Relaxed crystal structures

ScHf2TaC4 (P4/mmm), relaxed in r2SCAN:
{"group": "P4/mmm", "cell": {"a": 3.248, "c": 9.176}, "sites": [["Sc", "1a", 0, 0, 0], ["Ta", "1b", 0, 0, 0.5], ["Hf", "2h", 0.5, 0.5, 0.2484], ["C", "1c", 0.5, 0.5, 0], ["C", "1d", 0.5, 0.5, 0.5], ["C", "2g", 0, 0, 0.2598]]}

ScHf2TaC4 (R-3m), relaxed in r2SCAN:
{"group": "R-3m", "cell": {"a": 3.242, "c": 64.043}, "sites": [["Sc", "6c", 0, 0, 0.6872], ["Ta", "6c", 0, 0, 0.0619], ["Hf", "6c", 0, 0, 0.437], ["Hf", "6c", 0, 0, 0.8123], ["C", "3a", 0, 0, 0], ["C", "6c", 0, 0, 0.3773], ["C", "6c", 0, 0, 0.7491], ["C", "6c", 0, 0, 0.1245], ["C", "3b", 0, 0, 0.5]]}

LuHf2TaC4 (R-3m), relaxed in r2SCAN:
{"group": "R-3m", "cell": {"a": 3.267, "c": 64.869}, "sites": [["Lu", "6c", 0, 0, 0.6887], ["Ta", "6c", 0, 0, 0.0638], ["Hf", "6c", 0, 0, 0.438], ["Hf", "6c", 0, 0, 0.8127], ["C", "3a", 0, 0, 0], ["C", "6c", 0, 0, 0.3791], ["C", "6c", 0, 0, 0.7505], ["C", "6c", 0, 0, 0.1252], ["C", "3b", 0, 0, 0.5]]}

Lu2Hf4Ta2C7O (R-3m), no spin, relaxed in r2SCAN:
{"group": "R-3m", "cell": {"a": 3.262, "c": 64.335}, "sites": [["Lu", "6c", 0, 0, 0.6896], ["Ta", "6c", 0, 0, 0.0637], ["Hf", "6c", 0, 0, 0.4375], ["Hf", "6c", 0, 0, 0.8125], ["O", "3a", 0, 0, 0], ["C", "6c", 0, 0, 0.3772], ["C", "6c", 0, 0, 0.7496], ["C", "6c", 0, 0, 0.1249], ["C", "3b", 0, 0, 0.5]]}

Sc2Hf4Ta2C7O (R-3m), no spin, relaxed in r2SCAN:
{"group": "R-3m", "cell": {"a": 3.23, "c": 63.454}, "sites": [["Sc", "6c", 0, 0, 0.6883], ["Ta", "6c", 0, 0, 0.0617], ["Hf", "6c", 0, 0, 0.4364], ["Hf", "6c", 0, 0, 0.8121], ["O", "3a", 0, 0, 0], ["C", "6c", 0, 0, 0.3749], ["C", "6c", 0, 0, 0.7481], ["C", "6c", 0, 0, 0.1241], ["C", "3b", 0, 0, 0.5]]}

ScHf3TaC5 (R-3m), relaxed in r2SCAN:
{"group": "R-3m", "cell": {"a": 3.25, "c": 80.279}, "sites": [["Sc", "6c", 0, 0, 0.3505], ["Hf", "6c", 0, 0, 0.0503], ["Ta", "6c", 0, 0, 0.7502], ["Hf", "6c", 0, 0, 0.45], ["Hf", "6c", 0, 0, 0.15], ["C", "3a", 0, 0, 0], ["C", "6c", 0, 0, 0.7018], ["C", "6c", 0, 0, 0.4018], ["C", "6c", 0, 0, 0.0994], ["C", "6c", 0, 0, 0.7997], ["C", "3b", 0, 0, 0.5]]}

MgHf2WC4 (R3m), relaxed in r2SCAN:
{"group": "R3m", "cell": {"a": 3.218, "c": 31.634}, "sites": [["Hf", "3a", 0, 0, 0], ["Hf", "3a", 0, 0, 0.7536], ["Mg", "3a", 0, 0, 0.4984], ["W", "3a", 0, 0, 0.2484], ["C", "3a", 0, 0, 0.1243], ["C", "3a", 0, 0, 0.3734], ["C", "3a", 0, 0, 0.8829], ["C", "3a", 0, 0, 0.6224]]}

Sc2Hf4Ta2C7 (C2/m), relaxed in r2SCAN:
{"group": "C2/m", "cell": {"a": 5.64, "b": 9.763, "c": 21.4, "beta": 95.06}, "sites": [["Sc", "4i", 0.687, 0, 0.0619], ["Sc", "8j", 0.6864, 0.3337, 0.0586], ["Ta", "4i", 0.091, 0, 0.1847], ["Ta", "8j", 0.0469, 0.3189, 0.1844], ["Hf", "4i", 0.4246, 0, 0.3142], ["Hf", "8j", 0.4454, 0.3263, 0.3123], ["Hf", "4i", 0.8244, 0, 0.4341], ["Hf", "8j", 0.8049, 0.3269, 0.4361], ["C", "2a", 0, 0, 0], ["C", "4g", 0, 0.3331, 0], ["C", "4i", 0.3816, 0, 0.1338], ["C", "8j", 0.3768, 0.335, 0.1337], ["C", "8j", 0.7498, 0.3334, 0.2471], ["C", "4i", 0.1248, 0, 0.3735], ["C", "8j", 0.125, 0.3319, 0.3736], ["C", "4h", 0, 0.1666, 0.5]]}

Sc2Hf4Ta2C7 (R-3m), relaxed in r2SCAN:
{"group": "R-3m", "cell": {"a": 3.244, "c": 63.892}, "sites": [["Sc", "6c", 0, 0, 0.6898], ["Ta", "6c", 0, 0, 0.0627], ["Hf", "6c", 0, 0, 0.4369], ["Hf", "6c", 0, 0, 0.8123], ["C", "6c", 0, 0, 0.3759], ["C", "6c", 0, 0, 0.7488], ["C", "6c", 0, 0, 0.1245], ["C", "3b", 0, 0, 0.5]]}

Sc2Hf4Ta2C7 (P-3m1), relaxed in r2SCAN:
{"group": "P-3m1", "cell": {"a": 3.244, "c": 21.401}, "sites": [["Sc", "2d", "1/3", "2/3", 0.4288], ["Ta", "2d", "1/3", "2/3", 0.6895], ["Hf", "2c", 0, 0, 0.1884], ["Hf", "2d", "1/3", "2/3", 0.0629], ["C", "2c", 0, 0, 0.3703], ["C", "2d", "1/3", "2/3", 0.2523], ["C", "2d", "1/3", "2/3", 0.874], ["C", "1a", 0, 0, 0]]}

Sc4Hf8Ta4C15 (P2/m), relaxed in r2SCAN:
{"group": "P2/m", "cell": {"a": 5.611, "b": 3.242, "c": 21.395, "beta": 94.87}, "sites": [["Sc", "2m", 0.7057, 0, 0.0674], ["Sc", "2n", 0.1808, 0.5, 0.064], ["Ta", "2m", 0.0669, 0, 0.1881], ["Ta", "2n", 0.5627, 0.5, 0.1863], ["Hf", "2m", 0.4392, 0, 0.3109], ["Hf", "2n", 0.9385, 0.5, 0.311], ["Hf", "2m", 0.8129, 0, 0.4369], ["Hf", "2n", 0.313, 0.5, 0.4369], ["C", "1a", 0, 0, 0], ["C", "2m", 0.3827, 0, 0.1294], ["C", "2n", 0.879, 0.5, 0.1297], ["C", "2m", 0.7522, 0, 0.2469], ["C", "2n", 0.2508, 0.5, 0.2466], ["C", "2m", 0.1257, 0, 0.3735], ["C", "2n", 0.6257, 0.5, 0.3734], ["C", "1g", 0.5, 0, 0.5], ["C", "1f", 0, 0.5, 0.5]]}

Sc4Hf8Ta4C15 (R-3m), relaxed in r2SCAN:
{"group": "R-3m", "cell": {"a": 3.243, "c": 127.714}, "sites": [["Sc", "6c", 0, 0, 0.345], ["Sc", "6c", 0, 0, 0.7185], ["Ta", "6c", 0, 0, 0.0317], ["Ta", "6c", 0, 0, 0.4054], ["Hf", "6c", 0, 0, 0.0929], ["Hf", "6c", 0, 0, 0.7807], ["Hf", "6c", 0, 0, 0.4684], ["Hf", "6c", 0, 0, 0.1561], ["C", "6c", 0, 0, 0.6879], ["C", "6c", 0, 0, 0.3741], ["C", "6c", 0, 0, 0.0629], ["C", "6c", 0, 0, 0.7489], ["C", "6c", 0, 0, 0.4367], ["C", "6c", 0, 0, 0.1245], ["C", "6c", 0, 0, 0.8122], ["C", "3b", 0, 0, 0.5]]}

Sc4Hf8Ta4C15 (P2/c), relaxed in r2SCAN:
{"group": "P2/c", "cell": {"a": 21.443, "b": 6.482, "c": 5.615, "beta": 95.13}, "sites": [["Sc", "4g", 0.0656, 0.1124, 0.9466], ["Sc", "4g", 0.0691, 0.6347, 0.925], ["Ta", "4g", 0.189, 0.1237, 0.31], ["Ta", "4g", 0.1873, 0.6262, 0.3095], ["Hf", "4g", 0.3115, 0.1252, 0.6855], ["Hf", "4g", 0.3111, 0.6246, 0.6853], ["Hf", "4g", 0.437, 0.125, 0.0619], ["Hf", "4g", 0.437, 0.625, 0.0617], ["C", "2e", 0, 0.1366, 0.25], ["C", "4g", 0.13, 0.1271, 0.6251], ["C", "4g", 0.1295, 0.6237, 0.6217], ["C", "4g", 0.247, 0.1247, 0.9975], ["C", "4g", 0.2472, 0.6254, 0.9963], ["C", "4g", 0.3737, 0.125, 0.3735], ["C", "4g", 0.3736, 0.625, 0.3735], ["C", "2f", 0.5, 0.875, 0.25], ["C", "2f", 0.5, 0.375, 0.25]]}
